Relaxed point defects in TeSe3Mg4 (Pmn21)

Each is one defect in a periodic cell, named by the atoms that it adds and removes. Nearby atoms may have rearranged, and its site needn't be the most stable one. Unless it was free, the lattice is the bulk crystal's, which may come from another functional.

One Se vacancy (Mg32Se23Te8, charge +2), relaxed in r2SCAN+rVV10:
63
Lattice="-8.5647 0 6.0071 8.5647 0 6.0071 0 17.2315 0" pbc="T T T"
Se 0.001 13.748 0.04
Te -0.002 1.192 0.059
Mg -2.151 1.262 1.743
Mg 2.15 1.262 1.742
Se -2.133 3.465 3.042
Se 2.13 3.465 3.042
Se -2.151 7.52 2.99
Se 2.145 7.52 2.989
Se -2.148 11.746 3
Se 2.148 11.747 3.001
Te -2.122 16.035 3.024
Te 2.122 16.036 3.024
Mg -4.288 3.428 4.436
Mg 4.284 3.427 4.437
Mg -0.002 3.466 4.476
Mg -4.289 7.489 4.481
Mg 4.283 7.488 4.481
Mg -0.002 7.555 4.454
Mg -4.291 11.821 4.47
Mg 0 11.753 4.454
Mg 4.291 11.821 4.47
Mg -4.288 16.022 4.689
Mg 0 15.969 4.749
Mg 4.288 16.023 4.688
Se -4.225 9.656 5.909
Se -0.002 9.652 5.918
Se 4.221 9.655 5.908
Te -4.278 1.193 6.043
Te 0 1.189 6.017
Te 4.277 1.192 6.045
Se -4.308 5.473 5.997
Se -0.003 5.536 6.025
Se 4.302 5.472 5.997
Se 8.562 5.541 6.005
Se -4.311 13.817 6.004
Se 4.313 13.818 6.003
Se 0.001 13.744 6.054
Mg -6.413 5.437 7.441
Mg -2.18 5.433 7.409
Mg 2.174 5.434 7.409
Mg 6.408 5.437 7.442
Mg -2.077 9.641 7.384
Mg 2.074 9.641 7.384
Mg -6.403 13.805 7.449
Mg -2.193 13.797 7.402
Mg 2.195 13.797 7.401
Mg 6.405 13.805 7.449
Mg -2.121 1.258 7.728
Mg 2.119 1.258 7.73
Mg -5.866 9.635 7.801
Mg 5.863 9.635 7.8
Se -2.201 7.577 8.927
Se 2.195 7.578 8.927
Se -2.186 11.693 8.945
Se 2.187 11.693 8.944
Se -2.124 3.468 9.044
Se 2.119 3.469 9.045
Te -2.111 16.021 9.025
Te 2.111 16.02 9.026
Mg -0.003 7.042 10.018
Mg 0.001 12.373 9.978
Mg -0.002 3.409 10.493
Mg -0.001 16.014 10.776

One Se vacancy (Mg32Se23Te8, charge -2), relaxed in r2SCAN+rVV10:
63
Lattice="-8.5647 0 6.0071 8.5647 0 6.0071 0 17.2315 0" pbc="T T T"
Mg -2.19 1.217 1.671
Mg 2.028 1.194 1.692
Se -2.023 11.88 2.841
Te 2.028 15.85 2.766
Se 2.157 7.619 2.948
Se 2.115 3.443 3.002
Se -2.174 3.464 2.992
Se -2.139 7.606 2.984
Se 2.232 11.716 3.071
Te -2.279 16.083 3.08
Mg -4.324 3.493 4.428
Mg -0.022 3.46 4.441
Mg 0.016 7.631 4.433
Mg 4.293 7.599 4.43
Mg -4.175 11.825 4.368
Mg 0.047 11.784 4.413
Mg 4.251 3.397 4.465
Mg -4.273 7.662 4.468
Mg 4.378 11.792 4.491
Mg 4.187 15.881 4.516
Mg -0.026 15.93 4.608
Mg -4.356 15.929 4.827
Te 4.176 1.079 5.996
Te -4.355 1.243 6.016
Te 0.022 1.158 5.978
Te 8.488 1.166 5.958
Se -0.009 5.535 5.974
Se 4.278 5.502 5.972
Se -4.302 5.555 5.978
Se 4.338 9.64 5.978
Se -4.188 9.734 5.986
Se 0.001 9.688 5.975
Se 0.041 13.793 6.027
Se 4.249 13.831 6.034
Se -4.152 13.727 6.077
Mg -6.635 13.37 6.991
Mg 6.667 14.042 7.119
Mg -2.158 5.521 7.436
Mg 2.138 5.479 7.439
Mg 6.42 5.53 7.444
Mg 2.175 9.667 7.404
Mg -6.4 9.788 7.401
Mg -6.438 5.513 7.459
Mg 6.48 9.713 7.453
Mg -2.08 9.782 7.545
Mg -2.057 13.761 7.527
Mg 2.163 13.761 7.499
Mg -2.159 1.254 7.65
Mg 2.083 1.076 7.826
Se 2.109 3.414 8.983
Se -2.171 3.465 9.003
Se -2.134 7.595 8.961
Se 2.159 7.565 8.967
Se 2.235 11.665 8.96
Te -2.137 16.097 8.977
Se -1.922 11.784 9.193
Te 1.931 15.91 9.275
Mg 0.003 7.593 10.441
Mg -0.022 3.446 10.463
Mg 0.381 11.991 10.874
Mg -0.33 15.567 11.155
Se -0.006 5.516 11.99
Se 0.019 9.59 11.997

One Se vacancy (Mg32Se23Te8, charge +1, atomic moments summing to 0.2 μB), relaxed in r2SCAN+rVV10:
63
Lattice="-8.5647 0 6.0071 8.5647 0 6.0071 0 17.2315 0" pbc="T T T"
Se 0 13.798 0.032
Te -0.001 1.197 0.054
Mg -2.159 1.26 1.735
Mg 2.157 1.26 1.735
Se -2.143 3.454 3.033
Se 2.14 3.454 3.033
Se -2.108 7.48 3.001
Se 2.103 7.481 3.001
Se -2.106 11.788 3.011
Se 2.104 11.789 3.012
Te -2.135 16.043 3.015
Te 2.133 16.044 3.015
Mg -4.289 3.449 4.441
Mg 4.286 3.449 4.442
Mg -4.273 7.54 4.438
Mg 4.269 7.541 4.436
Mg -4.278 11.765 4.424
Mg 4.278 11.763 4.422
Mg -0.001 3.477 4.455
Mg -0.002 7.569 4.483
Mg -0.001 11.734 4.483
Mg -4.294 15.998 4.686
Mg -0.001 15.96 4.725
Mg 4.292 15.998 4.687
Se -4.226 9.655 5.903
Se 4.224 9.655 5.904
Te -4.284 1.186 6.019
Te -0.001 1.187 5.998
Te 4.282 1.186 6.02
Se -4.312 5.499 5.98
Se -0.002 5.513 6.025
Se 4.308 5.5 5.978
Se -0.002 9.65 5.984
Se -4.319 13.79 5.979
Se 4.319 13.789 5.978
Se 0 13.763 6.052
Mg -6.416 5.449 7.44
Mg -2.181 5.436 7.401
Mg 2.177 5.437 7.401
Mg 6.411 5.449 7.439
Mg -2.13 9.641 7.424
Mg 2.126 9.64 7.423
Mg -6.409 13.793 7.441
Mg -2.2 13.789 7.387
Mg 2.2 13.789 7.385
Mg 6.408 13.793 7.441
Mg -2.129 1.254 7.706
Mg 2.126 1.254 7.706
Mg -5.596 9.636 8.035
Mg 5.594 9.635 8.035
Se -2.181 7.539 8.927
Se 2.179 7.54 8.927
Se -2.169 11.73 8.941
Se 2.17 11.73 8.939
Se -2.133 3.45 9.03
Se 2.129 3.451 9.03
Te -2.117 16.03 9.007
Te 2.115 16.029 9.006
Mg 0.001 12.457 9.943
Mg -0.001 7.01 10.024
Mg -0.002 3.41 10.469
Mg -0.001 16.031 10.755
Se -0.002 5.498 12.01

One Se vacancy (Mg32Se23Te8, charge -1, atomic moments summing to 0.3 μB), relaxed in r2SCAN+rVV10:
63
Lattice="-8.5647 0 6.0071 8.5647 0 6.0071 0 17.2315 0" pbc="T T T"
Mg -2.198 1.239 1.66
Mg 2.048 1.208 1.67
Te 2.039 15.884 2.792
Se -2.026 11.854 2.853
Se 2.105 3.432 2.998
Se -2.174 3.456 2.996
Se -2.124 7.612 2.975
Se 2.164 7.586 2.976
Se 2.198 11.733 2.977
Te -2.231 16.047 3.003
Mg -4.313 3.479 4.447
Mg -0.03 3.457 4.449
Mg -4.162 11.802 4.374
Mg 0.054 11.77 4.409
Mg 4.34 11.784 4.44
Mg 4.235 3.419 4.465
Mg -4.253 7.641 4.467
Mg 0.018 7.619 4.451
Mg 4.299 7.599 4.458
Mg 4.18 15.899 4.55
Mg -0.027 15.935 4.621
Mg -4.324 15.931 4.749
Te -0.008 1.146 5.989
Te 4.165 1.097 5.996
Te -4.322 1.199 6.013
Se -4.291 5.545 5.991
Se -0.011 5.529 5.991
Se 4.272 5.506 5.989
Se -8.509 9.675 5.99
Se -4.182 9.724 5.988
Se 0.027 9.694 5.982
Se 4.319 9.676 5.979
Se -4.217 13.74 6.048
Se 0.033 13.783 6.021
Se 4.272 13.806 6.019
Mg -6.655 13.528 7.06
Mg 6.651 13.932 7.157
Mg -6.365 9.688 7.438
Mg 6.481 9.704 7.437
Mg -6.434 5.5 7.457
Mg -2.154 5.517 7.461
Mg 2.134 5.486 7.458
Mg 6.418 5.521 7.452
Mg -2.066 9.746 7.53
Mg 2.175 9.675 7.451
Mg -2.095 13.754 7.494
Mg 2.168 13.765 7.49
Mg -2.158 1.238 7.702
Mg 2.07 1.125 7.807
Se 2.11 3.422 9.01
Se -2.18 3.457 9.021
Se -2.123 7.601 8.991
Se 2.17 7.577 8.986
Se 2.21 11.703 9.014
Te -2.128 16.047 9.023
Se -1.964 11.778 9.152
Te 1.963 15.937 9.222
Mg -0.032 3.456 10.465
Mg 0.023 7.625 10.457
Mg 0.237 12.011 10.765
Mg -0.224 15.589 11.085
Te -0.074 1.138 11.957
Se -0.006 5.533 11.996

One Te vacancy (Mg32Se24Te7, charge +2), relaxed in r2SCAN+rVV10:
63
Lattice="-8.5647 0 6.0071 8.5647 0 6.0071 0 17.2315 0" pbc="T T T"
Se 0 5.535 0.021
Se -0.001 9.663 0.016
Se -0.001 13.761 0.045
Mg -2.137 1.291 1.578
Mg 2.139 1.29 1.578
Te -2.198 16.095 2.946
Te 2.192 16.095 2.949
Se -2.179 3.453 2.955
Se 2.182 3.453 2.955
Se -2.128 7.575 3.02
Se 2.127 7.574 3.02
Se -2.14 11.704 3.028
Se 2.136 11.704 3.028
Mg 0.002 3.944 4.09
Mg -0.003 15.446 4.328
Mg -4.279 3.596 4.459
Mg 4.282 3.595 4.459
Mg -4.28 7.644 4.456
Mg -0.001 7.639 4.488
Mg 4.279 7.644 4.456
Mg -0.002 11.61 4.464
Mg -4.289 11.687 4.457
Mg 4.285 11.687 4.457
Mg -4.325 15.9 4.684
Mg 4.32 15.901 4.686
Te -4.206 1.198 5.899
Te 4.206 1.2 5.902
Se 0.001 5.513 6.019
Se -4.268 5.58 6.008
Se 4.27 5.579 6.008
Se -4.284 9.663 6.033
Se 4.281 9.663 6.032
Se -4.296 13.75 6.006
Se -0.002 13.665 6.042
Se 4.293 13.749 6.006
Se -0.002 9.628 6.064
Mg -6.399 5.572 7.427
Mg 2.158 5.568 7.45
Mg 6.401 5.573 7.428
Mg -6.412 13.705 7.45
Mg -2.177 13.665 7.424
Mg 2.174 13.665 7.424
Mg 6.409 13.704 7.449
Mg -2.156 5.568 7.45
Mg -6.432 9.644 7.474
Mg -2.152 9.635 7.494
Mg 2.15 9.636 7.494
Mg 6.429 9.644 7.474
Mg -2.57 1.25 8.039
Mg 2.573 1.25 8.044
Se -2.135 3.5 9.014
Se 2.138 3.502 9.016
Se -2.138 7.571 9.031
Se 2.136 7.572 9.031
Se -2.14 11.699 9.033
Se 2.137 11.699 9.033
Te -2.09 16 8.955
Te 2.086 15.999 8.952
Mg 0.001 3.536 10.463
Mg -0.001 7.616 10.489
Mg -0.001 11.711 10.478
Mg -0.002 15.922 10.739
Te 0 1.191 11.918

One Te vacancy (Mg32Se24Te7, charge -2), relaxed in r2SCAN+rVV10:
63
Lattice="-8.5647 0 6.0071 8.5647 0 6.0071 0 17.2315 0" pbc="T T T"
Te 0.001 1.191 0.04
Mg -2.207 1.24 1.731
Mg 2.205 1.239 1.736
Se -2.151 7.56 2.958
Se 2.149 7.561 2.958
Se -2.148 11.735 2.969
Se 2.143 11.735 2.968
Se -2.068 3.411 3.117
Se 2.076 3.413 3.117
Te -2.014 16.086 3.145
Te 2.011 16.09 3.161
Mg -4.332 3.385 4.375
Mg 4.341 3.384 4.371
Mg -0.001 7.616 4.428
Mg -0.002 11.754 4.439
Mg -4.277 7.542 4.47
Mg 4.275 7.541 4.469
Mg -4.271 11.772 4.473
Mg 4.267 11.769 4.471
Mg -4.317 16.032 4.632
Mg 4.316 16.031 4.641
Mg 0.006 3.264 4.918
Mg -0.011 16.245 5.306
Te -4.155 1.187 6.046
Te 4.155 1.189 6.045
Se -4.313 5.463 5.99
Se 4.315 5.46 5.987
Se 0.001 5.651 6.016
Se -4.266 9.655 5.979
Se -0.001 9.678 5.983
Se 4.263 9.653 5.979
Se -4.305 13.821 6.029
Se 4.3 13.815 6.027
Se -0.002 13.701 6.052
Mg -1.511 1.27 7.066
Mg 1.51 1.292 7.069
Mg -2.131 5.421 7.443
Mg 2.133 5.419 7.443
Mg 6.409 9.649 7.447
Mg -6.412 9.65 7.446
Mg -6.442 5.399 7.489
Mg 6.442 5.398 7.49
Mg -2.13 9.64 7.471
Mg 2.128 9.641 7.471
Mg -2.134 13.823 7.47
Mg 2.13 13.823 7.47
Mg -6.441 13.884 7.495
Mg 6.437 13.878 7.488
Se -2.091 3.308 8.894
Se 2.098 3.315 8.904
Te -2.124 16.181 8.911
Te 2.118 16.186 8.906
Se -2.154 7.544 8.993
Se 2.153 7.544 8.992
Se -2.156 11.721 9.015
Se 2.153 11.722 9.015
Mg 0.001 3.415 10.385
Mg -0.001 7.543 10.46
Mg -0.001 11.767 10.467
Mg -0.001 16.02 10.633
Se -0.001 5.468 11.991
Se -0.002 9.652 11.983
Se 0 13.826 12.012

One Te vacancy (Mg32Se24Te7, charge +1, atomic moments summing to 0.2 μB), relaxed in r2SCAN+rVV10:
63
Lattice="-8.5647 0 6.0071 8.5647 0 6.0071 0 17.2315 0" pbc="T T T"
Te 0 1.208 0.008
Se -0.001 13.758 0.025
Mg -2.235 1.301 1.613
Mg 2.237 1.302 1.61
Se -2.168 3.506 2.948
Se 2.169 3.505 2.948
Te -2.192 16.055 2.937
Te 2.191 16.056 2.936
Se -2.129 7.59 3.002
Se 2.127 7.59 3.002
Se -2.141 11.694 3.011
Se 2.137 11.694 3.011
Mg 0.001 3.945 4.105
Mg 0 15.453 4.336
Mg -4.294 3.589 4.426
Mg 4.295 3.587 4.427
Mg -4.278 7.631 4.446
Mg 4.277 7.63 4.446
Mg -0.002 11.619 4.448
Mg -4.286 11.699 4.448
Mg 4.283 11.699 4.448
Mg -0.001 7.639 4.473
Mg -4.35 15.9 4.652
Mg 4.348 15.901 4.652
Te -4.19 1.198 5.837
Te 4.191 1.197 5.84
Se 0 5.546 6.016
Se -4.265 5.58 5.998
Se 4.265 5.579 5.998
Se -0.001 9.634 6.048
Se -4.283 9.663 6.012
Se 4.281 9.663 6.012
Se -0.001 13.648 6.036
Se -4.291 13.746 6.002
Se 4.288 13.746 6.002
Mg -6.41 5.577 7.407
Mg 6.41 5.578 7.406
Mg -6.418 13.706 7.436
Mg -2.174 13.681 7.431
Mg 2.171 13.682 7.431
Mg 6.416 13.705 7.436
Mg -2.154 5.539 7.454
Mg 2.154 5.538 7.453
Mg -6.431 9.645 7.453
Mg -2.155 9.631 7.478
Mg 2.153 9.631 7.478
Mg 6.43 9.645 7.453
Mg -3.016 1.234 8.355
Mg 3.014 1.234 8.357
Te -2.055 15.981 8.948
Te 2.052 15.982 8.948
Se -2.116 3.512 9.012
Se 2.116 3.513 9.013
Se -2.143 7.576 9.014
Se 2.142 7.576 9.013
Se -2.145 11.687 9.019
Se 2.142 11.687 9.018
Mg 0 3.488 10.458
Mg 0 7.602 10.463
Mg -0.001 11.721 10.458
Mg -0.002 15.971 10.766
Se 0 5.537 12.006
Se -0.001 9.661 12.005

One Te vacancy (Mg32Se24Te7, charge -1, atomic moments summing to 0.2 μB), relaxed in r2SCAN+rVV10:
63
Lattice="-8.5647 0 6.0071 8.5647 0 6.0071 0 17.2315 0" pbc="T T T"
Te 0.001 1.183 0.024
Se -0.001 13.829 0
Mg -2.115 5.42 1.491
Mg 2.116 5.42 1.49
Mg -2.114 13.846 1.496
Mg 2.11 13.852 1.501
Mg -2.199 1.248 1.719
Mg 2.199 1.246 1.721
Se -2.151 7.556 2.98
Se 2.15 7.556 2.979
Se -2.149 11.731 2.995
Se 2.145 11.732 2.994
Se -2.077 3.405 3.118
Se 2.083 3.405 3.116
Te -2.037 16.094 3.139
Te 2.031 16.098 3.152
Mg -4.345 3.394 4.375
Mg 4.351 3.393 4.371
Mg 0 7.586 4.443
Mg -4.287 7.552 4.475
Mg 4.286 7.55 4.475
Mg -0.002 11.749 4.455
Mg -4.286 11.766 4.479
Mg 4.282 11.763 4.477
Mg -4.335 16.033 4.628
Mg 4.333 16.031 4.635
Mg 0.005 3.253 4.798
Mg -0.012 16.23 5.165
Te -4.166 1.189 6.035
Te 4.167 1.19 6.036
Se -4.323 5.458 5.989
Se 4.326 5.456 5.987
Se 0.001 5.568 6.006
Se -4.275 9.656 5.991
Se -0.001 9.661 5.99
Se 4.273 9.655 5.99
Se -0.003 13.747 6.038
Se -4.329 13.835 6.024
Se 4.323 13.83 6.023
Mg -1.58 1.278 7.173
Mg 1.581 1.294 7.175
Mg -2.144 5.449 7.44
Mg 2.146 5.45 7.44
Mg -6.417 9.648 7.465
Mg -2.136 9.642 7.473
Mg 2.134 9.642 7.473
Mg 6.414 9.647 7.465
Mg -2.148 13.804 7.455
Mg 2.143 13.804 7.454
Se -2.085 3.325 8.886
Se 2.091 3.333 8.894
Te -2.117 16.178 8.883
Te 2.112 16.181 8.879
Se -2.148 7.546 8.992
Se 2.147 7.547 8.992
Se -2.151 11.726 9.009
Se 2.148 11.727 9.009
Mg 0.001 3.431 10.392
Mg 0 7.555 10.467
Mg -0.001 11.762 10.469
Mg -0.002 16.007 10.623
Se -0.001 5.472 11.996
Se -0.002 9.657 11.995

One Te vacancy (Mg32Se24Te7, charge -3, atomic moments summing to 0.2 μB), relaxed in r2SCAN+rVV10:
63
Lattice="-8.5647 0 6.0071 8.5647 0 6.0071 0 17.2315 0" pbc="T T T"
Te 0.001 1.177 0.043
Mg -2.158 1.242 1.765
Mg 2.156 1.24 1.771
Se -2.15 7.558 2.949
Se 2.146 7.56 2.948
Se -2.145 11.737 2.96
Se 2.138 11.737 2.959
Se -2.055 3.42 3.13
Se 2.059 3.418 3.137
Te -2.02 16.071 3.161
Te 2.014 16.077 3.183
Mg -4.314 3.366 4.405
Mg 4.328 3.362 4.392
Mg -0.002 7.6 4.432
Mg -4.276 7.531 4.464
Mg 4.275 7.53 4.461
Mg -4.268 11.775 4.467
Mg -0.003 11.784 4.451
Mg 4.262 11.769 4.463
Mg -4.332 16.041 4.645
Mg 4.337 16.04 4.654
Mg -0.002 3.164 5.003
Mg -0.019 16.374 5.338
Se -4.303 5.468 5.993
Se 4.306 5.463 5.982
Se 0.002 5.63 6.006
Se 4.265 9.65 5.969
Se -4.268 9.653 5.97
Se -0.001 9.684 5.972
Se -4.298 13.811 6.027
Se -0.003 13.757 6.034
Se 4.291 13.804 6.021
Te -4.273 1.171 6.075
Te 4.267 1.178 6.074
Mg -1.575 1.324 6.972
Mg 1.58 1.35 6.999
Mg -2.119 5.387 7.43
Mg 2.125 5.384 7.429
Mg -6.415 9.649 7.44
Mg 6.411 9.648 7.442
Mg -6.436 5.376 7.486
Mg 6.433 5.377 7.481
Mg -2.128 9.633 7.462
Mg 2.127 9.634 7.462
Mg -2.124 13.835 7.463
Mg 2.119 13.834 7.462
Mg -6.435 13.903 7.49
Mg 6.429 13.895 7.477
Se -2.101 3.316 8.923
Se 2.116 3.329 8.942
Te -2.126 16.182 8.899
Te 2.122 16.184 8.897
Se -2.151 7.537 8.983
Se 2.152 7.536 8.981
Se -2.153 11.718 9.007
Se 2.151 11.719 9.007
Mg 0.002 3.407 10.396
Mg 0.001 7.536 10.454
Mg 0 11.767 10.465
Mg -0.002 16.02 10.62
Se 0 5.476 11.993
Se -0.002 9.65 11.974
Se 0.002 13.821 12.009

One Mg vacancy (Mg31Se24Te8, charge -2), loosely relaxed in r2SCAN+rVV10:
63
Lattice="-8.5647 0 6.0071 8.5647 0 6.0071 0 17.2315 0" pbc="T T T"
Te 0.004 1.199 0.016
Se 0.002 13.779 0.024
Mg -2.14 1.123 1.771
Mg 2.146 1.123 1.77
Se -2.133 3.434 3.012
Se 2.138 3.434 3.011
Se -2.142 7.571 2.957
Se 2.144 7.571 2.957
Se -2.142 11.719 2.984
Se 2.147 11.719 2.984
Te -1.957 16.022 3.128
Te 1.965 16.021 3.125
Mg -4.273 3.421 4.444
Mg 4.277 3.42 4.444
Mg -4.275 7.593 4.446
Mg 0.001 7.586 4.437
Mg 4.277 7.593 4.446
Mg -4.272 11.789 4.448
Mg 4.276 11.79 4.449
Mg 0.002 3.378 4.514
Mg 0.002 11.82 4.484
Mg -4.171 15.967 4.628
Mg 4.177 15.969 4.628
Te 0.002 1.075 5.905
Te -4.304 1.173 6.025
Te 4.308 1.174 6.029
Se -4.28 5.518 5.981
Se 0.002 5.528 5.984
Se 4.282 5.518 5.981
Se -4.274 9.668 5.975
Se 0.001 9.651 5.967
Se 4.277 9.668 5.975
Se -4.282 13.789 6.035
Se 0.003 13.801 5.983
Se 4.287 13.79 6.036
Mg -2.135 5.481 7.447
Mg 2.138 5.481 7.447
Mg -2.062 13.796 7.39
Mg 2.067 13.797 7.391
Mg -6.42 5.455 7.454
Mg 6.422 5.455 7.454
Mg -6.417 9.682 7.451
Mg -2.129 9.681 7.451
Mg 2.131 9.681 7.451
Mg 6.42 9.682 7.451
Mg -6.407 13.881 7.503
Mg 6.412 13.882 7.504
Mg -2.052 1.24 7.619
Mg 2.056 1.24 7.62
Se -2.139 3.449 9.008
Se 2.143 3.449 9.009
Se -2.142 7.58 8.978
Se 2.144 7.58 8.978
Se -2.143 11.726 9.002
Se 2.147 11.727 9.001
Te -2.163 16.053 9.023
Te 2.169 16.054 9.024
Mg 0.002 3.44 10.448
Mg 0.001 7.593 10.455
Mg 0.002 11.781 10.452
Mg 0.003 15.977 10.703
Se 0.001 5.523 11.993
Se 0.002 9.666 11.982

One Mg vacancy (Mg31Se24Te8, charge -1, atomic moments summing to 0.6 μB), loosely relaxed in r2SCAN+rVV10:
63
Lattice="-8.5647 0 6.0071 8.5647 0 6.0071 0 17.2315 0" pbc="T T T"
Mg -2.086 1.214 1.695
Mg 2.088 1.222 1.691
Se -2.124 3.43 3.024
Se 2.129 3.433 3.024
Se -2.147 7.574 2.978
Se 2.15 7.575 2.979
Se -2.133 11.739 2.993
Se 2.137 11.739 2.993
Te 1.785 16.041 3.044
Te -1.772 16.039 3.05
Mg -4.279 3.433 4.444
Mg 4.284 3.433 4.444
Mg 0.002 7.586 4.446
Mg 0.002 3.379 4.545
Mg -4.285 7.591 4.456
Mg 4.289 7.591 4.456
Mg -4.273 11.77 4.453
Mg 0.002 11.818 4.517
Mg 4.277 11.771 4.452
Mg -4.062 15.968 4.7
Mg 4.067 15.97 4.705
Te 0.004 1.041 5.926
Te -4.282 1.165 6.04
Te 4.287 1.167 6.041
Se -4.287 5.509 5.989
Se 0.002 5.523 5.994
Se 4.291 5.509 5.989
Se -4.28 9.67 5.985
Se 0.002 9.656 5.977
Se 4.283 9.671 5.985
Se -4.266 13.792 6.047
Se 0.004 13.843 5.989
Se 4.27 13.791 6.048
Mg -2.14 5.495 7.445
Mg 2.144 5.494 7.445
Mg -6.454 13.802 7.433
Mg -2.051 13.773 7.421
Mg 2.057 13.771 7.422
Mg 6.455 13.807 7.436
Mg -6.421 5.474 7.467
Mg 6.424 5.472 7.468
Mg -6.417 9.674 7.467
Mg -2.133 9.664 7.452
Mg 2.137 9.664 7.452
Mg 6.42 9.674 7.468
Mg -2.045 1.245 7.657
Mg 2.051 1.246 7.66
Se -2.145 3.454 9.004
Se 2.149 3.455 9.007
Se -2.138 7.577 8.987
Se 2.141 7.576 8.987
Se -2.149 11.715 9.004
Se 2.152 11.714 9.006
Te -2.272 16.044 9.04
Te 2.274 16.043 9.04
Mg 0.002 3.501 10.422
Mg 0.001 11.721 10.432
Mg 0.002 7.595 10.465
Mg 0.001 15.968 10.614
Te 0.001 1.199 11.926
Se 0.001 5.527 12.011
Se 0.002 9.663 12.004
Se 0 13.775 11.957

One interstitial Se atom (Mg32Se25Te8, charge -2), loosely relaxed in r2SCAN+rVV10:
65
Lattice="-8.5647 0 6.0071 8.5647 0 6.0071 0 17.2315 0" pbc="T T T"
Te 0.143 1.153 0.194
Se 0.15 5.556 0.185
Mg -2.147 1.316 1.727
Mg 2.42 1.474 1.774
Te -2.068 15.959 2.833
Se -2.08 7.605 2.883
Se -2.151 11.688 2.907
Se 2.123 11.69 2.946
Se 2.166 7.537 3.04
Te 2.163 16.102 3.045
Se -2.294 3.455 3.129
Se 1.747 3.469 3.418
Mg -4.279 7.816 4.221
Mg 4.279 3.502 4.253
Mg -4.281 11.724 4.393
Mg -0.033 11.706 4.384
Mg 4.283 11.698 4.372
Mg -4.277 15.646 4.399
Mg -0.016 7.47 4.469
Mg 4.284 7.544 4.507
Mg -0.316 3.467 4.735
Mg -0.035 16.053 4.7
Mg -4.281 3.456 4.839
Mg 4.284 15.988 4.759
Te -4.278 0.67 5.731
Se -4.278 5.957 5.79
Se -0.047 9.64 5.92
Se -0.068 13.759 5.927
Te 4.285 1.238 5.991
Se 4.284 5.475 6.015
Se -4.28 9.73 5.961
Se 4.283 9.672 5.967
Se -4.28 13.682 6.012
Se 4.283 13.712 5.965
Te -0.143 1.15 6.207
Se -0.149 5.561 6.197
Mg 2.089 13.701 7.317
Mg 6.48 13.698 7.313
Mg -6.405 9.559 7.443
Mg -2.156 9.559 7.444
Mg 2.093 9.63 7.359
Mg 6.475 9.631 7.357
Mg 2.122 5.419 7.473
Mg 6.446 5.419 7.474
Mg -6.413 13.818 7.465
Mg -2.148 13.817 7.466
Se -4.289 3.38 7.551
Mg -6.187 5.315 7.597
Mg -2.379 5.318 7.595
Mg 2.151 1.316 7.732
Mg -2.422 1.473 7.782
Te 2.076 15.961 8.844
Se 2.085 7.604 8.892
Se 2.155 11.689 8.915
Se -2.163 7.539 9.048
Se -2.121 11.69 8.954
Se 2.296 3.455 9.135
Te -2.159 16.1 9.053
Se -1.753 3.47 9.417
Mg 0.037 11.705 10.39
Mg 0.02 7.469 10.476
Mg 0.312 3.466 10.732
Mg 0.04 16.052 10.708
Se 0.051 9.64 11.927
Se 0.073 13.758 11.933

One interstitial Se atom (Mg32Se25Te8, charge -1, atomic moments summing to 0.6 μB), loosely relaxed in r2SCAN+rVV10:
65
Lattice="-8.5647 0 6.0071 8.5647 0 6.0071 0 17.2315 0" pbc="T T T"
Te 0.068 1.19 0.111
Se 0.088 5.595 0.148
Mg 2.25 5.426 1.58
Mg -2.159 1.311 1.776
Mg 2.241 1.38 1.762
Te -2.065 15.947 2.844
Se -2.157 11.69 2.947
Se -2.12 7.603 2.961
Se 2.122 11.712 2.988
Te 2.164 16.096 3.01
Se -2.227 3.502 3.105
Se 2.152 7.586 3.059
Se 1.855 3.55 3.327
Mg 4.28 3.468 4.308
Mg -4.314 15.447 4.338
Mg -4.275 7.712 4.378
Mg -4.281 11.651 4.427
Mg -0.035 11.715 4.413
Mg 4.285 11.71 4.405
Mg -0.014 7.552 4.484
Mg 4.282 7.573 4.515
Mg -4.275 3.461 4.707
Mg -0.222 3.545 4.682
Mg -0.025 16.047 4.697
Mg 4.281 16.001 4.75
Te -4.173 0.661 5.409
Se -0.061 13.777 5.935
Te 4.291 1.234 6.02
Se 4.286 5.486 6.007
Se -4.272 5.802 5.979
Se -4.278 9.679 6.022
Se -0.027 9.671 5.976
Se 4.284 9.677 5.993
Se 4.283 13.741 5.974
Te -0.044 1.198 6.127
Se -4.286 13.618 6.05
Se -0.079 5.607 6.166
Se -4.324 2.842 7.311
Mg 2.089 13.674 7.322
Mg 6.473 13.677 7.327
Mg 2.12 9.627 7.414
Mg 6.45 9.629 7.411
Mg 2.153 5.475 7.482
Mg 6.424 5.482 7.477
Mg -6.418 9.61 7.481
Mg -2.139 9.615 7.481
Mg -6.434 13.79 7.468
Mg -2.133 13.8 7.466
Mg -2.239 5.449 7.592
Mg -2.275 1.382 7.716
Mg 2.179 1.313 7.78
Te 2.039 15.949 8.837
Se 2.131 7.599 8.971
Se -2.118 11.719 8.993
Se 2.159 11.691 8.955
Te -2.177 16.107 9.009
Se 2.236 3.494 9.123
Se -2.145 7.597 9.076
Se -1.871 3.537 9.3
Mg 0.037 11.717 10.421
Mg 0.026 7.552 10.494
Mg 0.205 3.537 10.667
Mg 0.007 16.039 10.694
Se 0.058 13.779 11.946
Se 0.034 9.672 11.984
